Relaxed structures from a DFT study of F2 adsorbed on hydroxylated monoclinic ZrO2(-111), with 4.5 bridging OH per nm²

They can include metastable forms and reference structures, such as a clean host or a free molecule. Learned potentials proposed many of the starting structures, and made any amorphous part.

A slab (F2H12O78Zr36), relaxed in r2SCAN+rVV10 with the first 45 atoms held:
128
Lattice="11.9703 0 0 -4.9808 11.1149 0 0 0 27" pbc="T T F"
H 0.136 2.003 5.001
H 6.455 5.707 5.001
H 0.808 9.414 5
H 7.439 2.711 5.131
H 1.79 6.416 5.131
H -3.862 10.115 5.135
O -0.314 2.757 5.399
O 6.005 6.461 5.4
O 0.357 10.167 5.4
O 7.946 3.331 5.665
O 2.297 7.037 5.664
O -3.355 10.739 5.665
O 10.665 0.424 6.316
O 5.014 4.129 6.315
O -0.636 7.834 6.316
O 4.149 0.677 6.63
O 8.146 0.699 6.563
Zr 9.684 2.355 6.648
O -1.501 4.382 6.631
O 2.496 4.404 6.561
Zr 4.033 6.059 6.648
O -3.155 8.109 6.562
O 4.819 8.087 6.63
Zr -1.617 9.764 6.647
Zr 3.741 2.632 7.046
Zr -1.91 6.337 7.046
Zr 4.411 10.042 7.046
Zr 6.226 0.108 7.101
Zr 0.575 3.813 7.1
Zr 6.894 7.518 7.101
O 1.75 2.014 7.175
O 8.07 5.719 7.178
O 2.42 9.424 7.178
Zr 0.501 0.4 7.405
Zr 6.821 4.106 7.405
Zr 1.17 7.811 7.405
O 5.89 2.14 7.743
O 0.24 5.845 7.743
O 6.559 9.55 7.743
O -0.659 2.231 8.026
O 5.661 5.936 8.027
O 0.011 9.641 8.027
O 8.57 3.07 8.241
O 2.919 6.775 8.241
O -2.731 10.48 8.24
O 3.79 3.008 8.975
O -1.858 6.703 8.995
O 4.471 10.432 8.995
O 6.691 0.186 9.32
O 1.019 3.905 9.303
O 7.354 7.59 9.336
O 0.242 0.314 9.542
O 6.571 4.02 9.545
O 0.915 7.73 9.546
Zr 5.564 2.023 9.838
Zr -0.095 5.739 9.842
Zr 6.211 9.454 9.888
O 4.25 0.469 10.037
O -1.41 4.171 10.049
O 4.919 7.871 10.026
Zr -0.272 2.329 10.139
Zr 6.04 6.038 10.172
Zr 0.399 9.751 10.168
Zr -2.678 10.955 10.246
Zr 8.617 3.543 10.288
Zr 2.97 7.273 10.255
O 4.077 5.452 10.389
O -1.566 9.125 10.395
O 9.758 1.738 10.457
Zr 8.474 0.139 10.621
Zr 2.773 3.882 10.556
Zr -2.88 7.559 10.592
O 1.783 1.876 10.856
O 8.1 5.552 10.922
O 2.461 9.298 10.904
O 7.296 1.98 11.096
O 1.64 5.708 11.103
O -3.987 9.398 11.111
O 4.549 2.987 11.386
O -1.101 6.594 11.46
O 5.225 10.286 11.484
O -0.204 2.855 12.168
O 6.078 6.462 12.213
O 0.415 10.137 12.186
O 3.319 7.353 12.388
O -2.309 11.07 12.379
O 8.915 3.638 12.518
O 8.195 0.076 12.742
O 2.433 3.752 12.659
O -3.22 7.439 12.703
Zr 1.54 1.75 12.996
Zr 2.166 9.201 13.038
Zr 7.817 5.462 13.07
O 0.235 0.185 13.187
Zr 7.549 2.024 13.334
Zr 4.514 3.253 13.341
Zr 2.151 5.813 13.303
O 0.939 7.604 13.349
Zr -3.567 9.495 13.302
O 5.611 1.42 13.378
Zr -1.071 7.004 13.39
O 6.549 3.85 13.502
Zr 5.284 10.601 13.59
Zr -1.168 3.699 13.704
O 0.2 5.236 13.819
O 4.161 5.229 13.756
Zr 4.954 7.222 13.802
O -1.491 8.931 13.794
O 6.49 8.872 13.795
Zr -0.718 10.95 13.77
O 9.753 1.736 13.951
O -2.321 5.457 14.15
O 3.971 9.096 14.115
O 3.272 1.783 14.16
O 0.503 2.623 14.679
O 1.081 10.129 14.727
O 6.691 6.304 14.777
O 3.022 6.806 15.046
O -2.726 10.544 14.997
H 1.61 10.835 15.145
F 7.455 1.397 15.217
O 9.898 2.32 15.282
H 1.036 3.058 15.349
H 1.76 0.137 15.426
H 7.186 6.862 15.384
H 2.589 7.566 15.453
F 5.631 11.1 15.551
H 10.33 1.509 15.71

A slab (F2H12O78Zr36), relaxed in r2SCAN+rVV10 with the first 45 atoms held:
128
Lattice="11.9703 0 0 -4.9808 11.1149 0 0 0 27" pbc="T T F"
H 0.136 2.003 5.001
H 6.455 5.707 5.001
H 0.808 9.414 5
H 7.439 2.711 5.131
H 1.79 6.416 5.131
H -3.862 10.115 5.135
O -0.314 2.757 5.399
O 6.005 6.461 5.4
O 0.357 10.167 5.4
O 7.946 3.331 5.665
O 2.297 7.037 5.664
O -3.355 10.739 5.665
O 10.665 0.424 6.316
O 5.014 4.129 6.315
O -0.636 7.834 6.316
O 4.149 0.677 6.63
O 8.146 0.699 6.563
Zr 9.684 2.355 6.648
O -1.501 4.382 6.631
O 2.496 4.404 6.561
Zr 4.033 6.059 6.648
O -3.155 8.109 6.562
O 4.819 8.087 6.63
Zr -1.617 9.764 6.647
Zr 3.741 2.632 7.046
Zr -1.91 6.337 7.046
Zr 4.411 10.042 7.046
Zr 6.226 0.108 7.101
Zr 0.575 3.813 7.1
Zr 6.894 7.518 7.101
O 1.75 2.014 7.175
O 8.07 5.719 7.178
O 2.42 9.424 7.178
Zr 0.501 0.4 7.405
Zr 6.821 4.106 7.405
Zr 1.17 7.811 7.405
O 5.89 2.14 7.743
O 0.24 5.845 7.743
O 6.559 9.55 7.743
O -0.659 2.231 8.026
O 5.661 5.936 8.027
O 0.011 9.641 8.027
O 8.57 3.07 8.241
O 2.919 6.775 8.241
O -2.731 10.48 8.24
O 3.794 2.981 8.989
O -1.851 6.709 8.976
O 4.441 10.395 9.006
O 6.676 0.173 9.318
O 1.015 3.889 9.311
O 7.349 7.623 9.327
O 0.238 0.312 9.543
O 6.548 4.005 9.539
O 0.913 7.731 9.525
Zr 5.558 2.034 9.854
Zr -0.132 5.741 9.884
Zr 6.236 9.445 9.851
O -1.422 4.142 10.009
O 4.906 7.889 10.019
O 4.284 0.449 10.131
Zr 6.041 6.047 10.138
Zr 0.367 9.703 10.109
Zr -0.298 2.334 10.159
Zr 8.612 3.533 10.254
Zr 2.957 7.287 10.282
O -1.572 9.151 10.343
Zr -2.692 10.98 10.288
O 9.72 1.698 10.421
O 4.097 5.447 10.414
Zr 8.396 0.118 10.633
Zr 2.766 3.874 10.552
Zr -2.838 7.562 10.59
O 8.084 5.56 10.849
O 1.758 1.897 10.876
O 1.672 5.694 11.049
O 2.325 9.314 11.002
O 7.283 1.962 11.127
O -3.978 9.459 11.141
O 4.55 2.932 11.446
O -1.15 6.543 11.453
O 5.204 10.305 11.462
O -0.234 2.812 12.198
O 6.117 6.554 12.165
O 8.961 3.63 12.38
O 3.407 7.359 12.397
O 0.055 9.901 12.358
O 2.657 0.104 12.454
O -3.185 7.473 12.609
O 2.469 3.807 12.652
O 0.887 7.535 12.846
O 3.003 11.104 12.758
Zr 1.499 1.837 13.038
Zr 7.892 5.491 12.985
O -1.001 9.206 13.105
Zr 2.039 5.829 13.248
Zr 7.761 2.083 13.323
O 6.578 3.921 13.29
Zr 2.216 9.049 13.251
O 0.304 0.186 13.418
Zr 4.571 3.398 13.379
Zr -3.517 9.48 13.374
Zr 5.296 10.674 13.393
Zr -1.03 6.997 13.577
O 9.809 1.511 13.73
Zr 5.074 7.248 13.726
O 5.771 1.542 13.769
Zr -1.369 3.546 13.778
O 0.175 5.188 13.788
O 6.576 8.903 13.788
Zr 4.286 0.108 13.899
O 4.124 5.337 13.968
O -2.326 5.414 14.071
O 4.125 9.134 14.116
O 3.282 1.952 14.215
O 6.806 6.317 14.719
O 0.353 2.618 14.778
O 2.469 7.274 14.81
F -2.592 8.153 14.76
O 0.933 9.982 14.792
O 8.652 3.115 15.02
O -2.364 10.583 15.043
H 7.395 6.944 15.162
H 0.85 3.229 15.33
H 0.535 9.24 15.288
H 8.21 3.871 15.422
H 1.706 7.323 15.41
F -0.171 7.492 15.358
H 2.168 0.17 15.526

A slab (H12O78Zr36), relaxed in r2SCAN+rVV10 with the first 45 atoms held:
126
Lattice="11.9703 0 0 -4.9808 11.1149 0 0 0 27" pbc="T T F"
H 0.136 2.003 5.001
H 6.455 5.707 5.001
H 0.808 9.414 5
H 7.439 2.711 5.131
H 1.79 6.416 5.131
H -3.862 10.115 5.135
O -0.314 2.757 5.399
O 6.005 6.461 5.4
O 0.357 10.167 5.4
O 7.946 3.331 5.665
O 2.297 7.037 5.664
O -3.355 10.739 5.665
O 10.665 0.424 6.316
O 5.014 4.129 6.315
O -0.636 7.834 6.316
O 4.149 0.677 6.63
O 8.146 0.699 6.563
Zr 9.684 2.355 6.648
O -1.501 4.382 6.631
O 2.496 4.404 6.561
Zr 4.033 6.059 6.648
O -3.155 8.109 6.562
O 4.819 8.087 6.63
Zr -1.617 9.764 6.647
Zr 3.741 2.632 7.046
Zr -1.91 6.337 7.046
Zr 4.411 10.042 7.046
Zr 6.226 0.108 7.101
Zr 0.575 3.813 7.1
Zr 6.894 7.518 7.101
O 1.75 2.014 7.175
O 8.07 5.719 7.178
O 2.42 9.424 7.178
Zr 0.501 0.4 7.405
Zr 6.821 4.106 7.405
Zr 1.17 7.811 7.405
O 5.89 2.14 7.743
O 0.24 5.845 7.743
O 6.559 9.55 7.743
O -0.659 2.231 8.026
O 5.661 5.936 8.027
O 0.011 9.641 8.027
O 8.57 3.07 8.241
O 2.919 6.775 8.241
O -2.731 10.48 8.24
O 3.799 3.01 8.99
O -1.863 6.697 8.991
O 4.476 10.413 8.982
O 6.679 0.198 9.309
O 1.028 3.904 9.328
O 7.355 7.596 9.324
O 0.238 0.315 9.549
O 6.571 4.021 9.546
O 0.902 7.718 9.539
Zr 5.544 2.034 9.834
Zr -0.088 5.742 9.846
Zr 6.237 9.437 9.853
O 4.246 0.466 10.02
O 4.921 7.873 10.024
O -1.4 4.166 10.059
Zr -0.275 2.336 10.202
Zr 6.039 6.04 10.18
Zr 0.379 9.744 10.165
Zr 8.635 3.566 10.274
Zr 2.969 7.258 10.256
Zr -2.688 10.966 10.258
O 9.728 1.728 10.435
O 4.091 5.432 10.407
O -1.568 9.134 10.406
Zr 8.43 0.136 10.54
Zr 2.776 3.868 10.591
Zr -2.88 7.567 10.593
O 1.802 1.876 10.86
O 8.096 5.563 10.917
O 2.437 9.273 10.857
O 7.295 1.996 11.1
O 1.655 5.705 11.112
O -4.006 9.409 11.108
O -1.111 6.608 11.434
O 5.208 10.303 11.442
O 4.582 2.917 11.452
O -0.229 2.73 12.226
O 6.076 6.503 12.213
O 0.428 10.222 12.187
O 3.343 7.372 12.392
O -2.329 11.061 12.394
O 8.957 3.64 12.499
O 8.078 0.017 12.613
O 2.445 3.748 12.674
O -3.228 7.479 12.68
Zr 1.534 1.767 13.015
Zr 2.18 9.177 13.01
Zr 7.829 5.481 13.07
Zr 7.715 2.015 13.185
O 0.223 0.176 13.265
Zr 2.125 5.791 13.321
O 0.935 7.587 13.256
Zr -3.576 9.501 13.332
Zr 4.603 3.259 13.403
Zr -1.068 6.991 13.375
Zr 5.221 10.715 13.39
O 6.623 3.839 13.461
O 5.834 1.44 13.823
O 0.19 5.223 13.827
O 4.176 5.218 13.79
Zr 4.964 7.272 13.796
O -1.483 8.935 13.807
O 6.459 8.924 13.847
Zr -0.693 10.94 13.783
Zr -1.268 3.638 13.902
O 9.581 1.522 14.002
O 3.346 1.758 14.112
O -2.351 5.523 14.093
O 3.968 9.206 14.113
O 0.513 2.54 14.713
O 6.681 6.312 14.764
O 1.054 9.962 14.754
O 3.017 6.865 15.021
O -2.688 10.565 15.022
H 1.57 10.585 15.275
H 1.838 0.202 15.417
H 7.189 6.787 15.427
H 2.563 7.613 15.425
H 0.889 2.936 15.502
O 10.116 3.523 15.802
H 10.176 2.66 16.219
